Relaxed structures: Pmn21 AgCu2PS4(110) on F-43m ScPtSb(100)

2 cells of AgCu2PS4(110) on 6 of ScPtSb(100), with [001] along [001]; the film is strained by +3.1% and −3.2% in the plane and +0.4% along its normal. The learned potential PET-MAD placed the film on the substrate, for up to three pairs of terminations. DFT then relaxed up to 6 Å on each side of the interface, with the rest of the substrate held and the rest of the film rigid, and the same atoms of each slab alone.

The interface (16 Ag, 32 Cu, 16 P, 42 Pt, 64 S, 42 Sb and 42 Sc atoms), relaxed in r2SCAN+rVV10:
254
Lattice="4.482 4.482 0 -13.4459 13.4459 0 0 0 56" pbc="T T F"
Pt -2.237 4.48 7.523
Pt -6.719 8.962 7.523
Pt -11.201 13.444 7.523
Sb 2.245 2.415 8.515
Sb 2.243 6.547 8.52
Sb -2.237 6.897 8.515
Sb -2.239 11.029 8.52
Sb -6.719 11.379 8.515
Sb -6.721 15.511 8.52
Sc 0.034 4.483 8.703
Sc 4.453 4.484 8.701
Sc -4.448 8.965 8.703
Sc -0.029 8.966 8.701
Sc -8.93 13.447 8.703
Sc -4.511 13.448 8.701
Pt 0.003 2.242 10.221
Pt -4.479 6.724 10.221
Pt 0.002 6.724 10.222
Pt -8.961 11.206 10.221
Pt -4.48 11.206 10.222
Pt -8.962 15.688 10.222
Sc -2.237 2.239 11.781
Sc 2.244 2.247 11.782
Sb -4.476 4.483 11.804
Sb -0.001 4.483 11.803
Sc -6.719 6.721 11.781
Sc -2.237 6.729 11.782
Sb -8.958 8.965 11.804
Sb -4.483 8.965 11.803
Sc -11.201 11.203 11.781
Sc -6.719 11.211 11.782
Sb -13.44 13.447 11.804
Sb -8.965 13.447 11.803
Pt -2.241 4.482 13.369
Pt 2.241 4.482 13.369
Pt -6.723 8.964 13.369
Pt -2.241 8.964 13.369
Pt -11.205 13.446 13.369
Pt -6.723 13.446 13.369
Sc 0 0 14.953
Sb -2.241 2.241 14.953
Sb 2.241 2.241 14.953
Sc -4.482 4.482 14.953
Sc 0 4.482 14.953
Sb -6.723 6.723 14.953
Sb -2.241 6.723 14.953
Sc -8.964 8.964 14.953
Sc -4.482 8.964 14.953
Sb -11.205 11.205 14.953
Sb -6.723 11.205 14.953
Sc -8.964 13.446 14.953
Pt 0 2.241 16.538
Pt -4.482 6.723 16.538
Pt 0 6.723 16.538
Pt -8.964 11.205 16.538
Pt -4.482 11.205 16.538
Pt -8.964 15.687 16.538
Sb 0 0 18.123
Sc -2.241 2.241 18.123
Sc 2.241 2.241 18.123
Sb -4.482 4.482 18.123
Sb 0 4.482 18.123
Sc -6.723 6.723 18.123
Sc -2.241 6.723 18.123
Sb -8.964 8.964 18.123
Sb -4.482 8.964 18.123
Sc -11.205 11.205 18.123
Sc -6.723 11.205 18.123
Sb -8.964 13.446 18.123
Pt -2.241 4.482 19.707
Pt 2.241 4.482 19.707
Pt -6.723 8.964 19.707
Pt -2.241 8.964 19.707
Pt -11.205 13.446 19.707
Pt -6.723 13.446 19.707
Sc 0 0 21.292
Sb -2.241 2.241 21.292
Sb 2.241 2.241 21.292
Sc -4.482 4.482 21.292
Sc 0 4.482 21.292
Sb -6.723 6.723 21.292
Sb -2.241 6.723 21.292
Sc -8.964 8.964 21.292
Sc -4.482 8.964 21.292
Sb -11.205 11.205 21.292
Sb -6.723 11.205 21.292
Sc -8.964 13.446 21.292
Pt 0 2.241 22.876
Pt -4.482 6.723 22.876
Pt 0 6.723 22.876
Pt -8.964 11.205 22.876
Pt -4.482 11.205 22.876
Pt -8.964 15.687 22.876
Sc -2.235 2.249 24.419
Sb -0.018 4.478 24.441
Sc -11.196 11.215 24.442
Sc -6.73 11.214 24.448
Sb -8.952 13.451 24.432
Sc -11.208 15.661 24.417
Sb -8.957 17.917 24.412
Sc -2.237 6.729 24.497
Sb -8.949 8.967 24.456
Sb -4.47 8.961 24.508
Sb -0.002 8.961 24.507
Sc -2.231 11.188 24.493
Pt 2.237 4.451 25.908
Pt -11.195 13.421 25.963
Pt -6.71 13.504 25.983
Pt -2.234 4.515 26.053
Pt -2.229 8.932 26.115
Pt -6.725 8.951 26.052
Sb 2.2 6.663 27.479
Sb -6.636 11.302 27.546
Sb -11.082 15.656 27.548
Sc -8.979 17.823 27.511
Sc 0.092 4.532 27.627
Sc -8.997 9.021 27.64
Sc -8.964 13.561 27.576
Sb -2.188 6.672 27.741
Sb -2.329 11.176 27.667
Sb -6.834 15.738 27.687
Sc 0.046 8.858 27.79
Sc -4.556 9.064 27.781
Pt 0.049 2.198 28.776
Pt -8.958 11.342 28.898
Pt -4.507 6.707 29.061
Ag 2.383 5.508 29.984
Cu -1.208 6.412 30.127
Ag -7.198 7.888 30.07
S -5.645 9.932 30.162
Cu -6.83 11.928 30.226
S 0.77 7.52 30.384
S -5.19 13.474 30.478
S 0.647 3.63 30.604
S -10.503 14.461 31.257
S -3.686 7.641 31.396
Cu -5.42 6.18 31.453
Cu -12.059 12.97 31.719
P 2.152 2.857 31.784
S 3.69 4.34 31.789
P -4.533 9.476 31.825
S -8.432 11.816 31.88
S -1.691 5.17 32.019
S -3.09 10.921 32.087
P -9.759 10.22 32.162
P -3.246 3.785 32.271
S -7.222 15.4 32.446
Cu -8.906 13.855 32.832
S -0.591 8.97 32.897
Cu -2.03 7.208 32.964
Cu -0.555 1.277 33.567
S 1.185 2.766 33.619
S -5.661 9.495 33.565
S 1.891 6.904 33.73
Cu -7.379 8.056 33.676
Ag -6.746 11.853 33.843
Ag 0.103 5.126 33.885
S -4.883 13.56 33.852
Ag -11.558 12.152 34.725
S -9.795 13.986 34.94
S -3.06 7.355 34.981
Ag -4.794 5.643 35.101
Cu -4.157 9.318 35.296
Cu -10.8 15.971 35.342
S 4.062 4.302 35.357
S -2.661 11.025 35.357
Cu -2.642 3.295 35.923
Cu -9.365 10.018 35.923
S -1.045 4.926 36.19
S -7.768 11.649 36.19
P -1.807 6.821 36.537
P -8.53 13.544 36.537
S -0.276 8.208 36.712
S -6.999 14.931 36.712
S 1.022 2.429 36.959
S -5.701 9.152 36.959
P -0.339 0.874 37.141
P -7.062 7.597 37.141
S 2.25 6.116 37.483
S -4.473 12.839 37.483
Cu 0.626 4.527 37.766
Cu -6.097 11.25 37.766
S -2.855 6.721 38.325
S -9.578 13.444 38.325
Cu -4.599 5.253 38.403
Cu -11.322 11.976 38.403
S -2.102 10.804 38.703
S -8.825 17.527 38.703
Ag -3.901 9.044 38.759
Ag -10.623 15.767 38.759
Ag -2.105 2.797 39.742
Ag -8.828 9.52 39.742
S -0.361 4.601 39.82
S -7.084 11.324 39.82
Cu -1.423 6.574 40.128
Cu -8.146 13.296 40.128
S 0.057 8.308 40.198
S -6.666 15.031 40.198
Cu 0.075 0.578 40.764
Cu -6.648 7.301 40.764
S 1.672 2.209 41.031
S -5.051 8.932 41.031
P 0.91 4.104 41.378
P -5.813 10.826 41.378
S 2.441 5.491 41.553
S -4.282 12.214 41.553
S -2.983 6.435 41.801
S -9.706 13.158 41.801
P -4.345 4.88 41.982
P -11.068 11.603 41.982
S -1.756 10.122 42.324
S -8.479 16.845 42.324
Cu -3.38 8.533 42.607
Cu -10.103 15.256 42.607
Cu -1.882 2.536 43.244
S -0.137 4.004 43.166
Cu -8.605 9.259 43.244
S -6.86 10.726 43.166
Ag -1.128 6.329 43.537
S 0.633 8.085 43.526
Ag -7.851 13.052 43.537
S -6.09 14.808 43.526
Ag -6.096 6.766 44.622
S -4.421 8.683 44.623
Ag -12.819 13.489 44.622
S -11.144 15.406 44.623
Cu 1.219 3.964 45.066
S 2.799 5.638 45.08
Cu -5.504 10.687 45.066
S -3.924 12.361 45.08
Cu -4.019 4.506 45.566
Cu -10.742 11.229 45.566
S -2.473 6.2 45.694
S -9.196 12.923 45.694
P -3.187 8.078 46.183
P -9.91 14.801 46.183
Cu -0.449 5.935 46.519
S -1.582 9.382 46.481
Cu -7.172 12.658 46.519
S -8.305 16.105 46.481
P -1.655 2.246 46.881
S -0.205 3.752 46.861
P -8.377 8.969 46.881
S -6.928 10.475 46.861
S 0.954 7.484 47.227
S -5.769 14.207 47.227
Cu -6.162 6.85 47.482
Cu -12.885 13.573 47.482
S -4.202 7.839 47.948
S -10.925 14.562 47.948
Ag 2.088 3.55 47.982
Ag -4.634 10.273 47.982
S 3.311 5.575 48.514
S -3.412 12.298 48.514

The strained slab of Pmn21 AgCu2PS4(110) alone (16 Ag, 32 Cu, 16 P and 64 S atoms), relaxed in r2SCAN+rVV10:
128
Lattice="4.482 4.482 0 -13.4459 13.4459 0 0 0 32" pbc="T T F"
S 1.105 3.259 6.761
S -5.618 9.982 6.761
Ag -0.897 1.993 7.253
S 1.168 6.961 7.293
Ag -7.62 8.716 7.253
S -5.555 13.684 7.293
Cu 0.153 5.024 7.762
Cu -6.57 11.747 7.762
S -3.693 7.614 8.06
S -10.416 14.337 8.059
P 2.248 2.754 8.396
S 3.753 4.227 8.425
P -4.476 9.477 8.396
S -2.97 10.95 8.425
Cu -5.269 6.202 8.69
Cu -11.992 12.925 8.689
S -1.784 5.084 8.792
S -8.507 11.807 8.791
P -3.093 3.473 9.073
P -9.816 10.196 9.073
S -0.493 8.676 9.545
S -7.215 15.399 9.545
Cu -2.166 7.141 9.703
Cu -8.888 13.864 9.703
Cu -0.48 1.153 10.206
S 1.161 2.743 10.194
Cu -7.203 7.876 10.206
S -5.562 9.466 10.194
Ag 0.063 5.061 10.63
S 1.981 6.718 10.635
Ag -6.661 11.784 10.629
S -4.742 13.441 10.635
Ag -4.818 5.534 11.685
S -3.094 7.306 11.744
Ag -11.541 12.257 11.685
S -9.817 14.029 11.744
Cu 2.554 2.578 12.004
Cu -4.169 9.301 12.004
S 4.066 4.275 12.1
S -2.657 10.998 12.1
Cu -2.638 3.268 12.665
Cu -9.361 9.991 12.665
S -1.041 4.9 12.932
S -7.764 11.623 12.932
P -1.804 6.794 13.28
P -8.526 13.517 13.28
S -0.272 8.181 13.455
S -6.995 14.904 13.455
S 1.026 2.403 13.702
S -5.697 9.126 13.702
P -0.335 0.847 13.883
P -7.058 7.57 13.883
S 2.254 6.089 14.226
S -4.469 12.812 14.226
Cu 0.63 4.501 14.508
Cu -6.093 11.224 14.508
Cu -4.595 5.227 15.146
S -2.851 6.694 15.068
Cu -11.318 11.95 15.146
S -9.574 13.417 15.068
S -2.098 10.777 15.445
S -8.821 17.5 15.445
Ag -3.897 9.017 15.502
Ag -10.62 15.74 15.502
Ag -2.101 2.771 16.484
Ag -8.824 9.494 16.484
S -0.357 4.575 16.562
S -7.08 11.298 16.562
Cu -1.419 6.547 16.87
S 0.061 8.281 16.941
Cu -8.142 13.27 16.87
S -6.662 15.004 16.941
Cu 0.079 0.551 17.506
Cu -6.644 7.274 17.506
S 1.676 2.183 17.773
S -5.047 8.906 17.773
P 0.914 4.077 18.121
P -5.809 10.8 18.121
S 2.445 5.464 18.296
S -4.278 12.187 18.296
S -2.979 6.409 18.543
S -9.702 13.132 18.543
P -4.341 4.853 18.724
P -11.064 11.576 18.724
S -1.752 10.095 19.067
S -8.475 16.818 19.067
Cu -3.376 8.507 19.349
Cu -10.099 15.229 19.349
S -0.133 3.977 19.909
S -6.856 10.7 19.909
Cu -1.878 2.51 19.987
Cu -8.601 9.232 19.987
Ag -1.124 6.303 20.28
S 0.637 8.059 20.269
Ag -7.847 13.025 20.28
S -6.086 14.781 20.269
Ag -6.092 6.739 21.365
S -4.417 8.656 21.365
Ag -12.815 13.462 21.365
S -11.14 15.379 21.365
Cu 1.223 3.937 21.808
S 2.803 5.612 21.823
Cu -5.5 10.66 21.808
S -3.92 12.335 21.823
Cu -4.015 4.479 22.309
Cu -10.738 11.202 22.309
S -2.469 6.173 22.436
S -9.192 12.896 22.436
P -3.183 8.051 22.926
P -9.905 14.774 22.926
S -1.578 9.355 23.224
S -8.301 16.078 23.224
Cu -0.445 5.908 23.262
Cu -7.168 12.631 23.262
P -1.651 2.219 23.624
S -0.201 3.726 23.604
P -8.373 8.942 23.624
S -6.924 10.448 23.604
S 0.958 7.457 23.97
S -5.765 14.18 23.97
Cu -6.158 6.824 24.225
Cu -12.881 13.547 24.225
Ag 2.092 3.523 24.724
S -4.198 7.813 24.691
Ag -4.63 10.246 24.724
S -10.921 14.536 24.691
S 3.315 5.548 25.256
S -3.408 12.271 25.256
